Relaxed structures from a DFT study of gaseous Ru(CO); name: carbonylruthenium

They can include metastable forms and fragments. An ion may have rearranged or come apart. Learned potentials proposed many of the starting structures.

The neutral form of Ru(CO) (1 C, 1 O and 1 Ru atoms, triplet), relaxed in ωB97X-D3(BJ):
3
pbc="F F F"
Ru 0.934 1.258 0.255
C -0.127 -0.172 -0.034
O -0.807 -1.086 -0.221

The cation of Ru(CO) (1 C, 1 O and 1 Ru atoms, charge +1, quartet), relaxed in ωB97X-D3(BJ):
3
pbc="F F F"
Ru 0.968 1.331 0.3
C -0.159 -0.219 -0.049
O -0.809 -1.112 -0.251

The anion of Ru(CO) (1 C, 1 O and 1 Ru atoms, charge -1, doublet), relaxed in ωB97X-D3(BJ):
3
pbc="F F F"
Ru 0.836 1.29 0.246
C -0.1 -0.155 -0.029
O -0.736 -1.134 -0.216
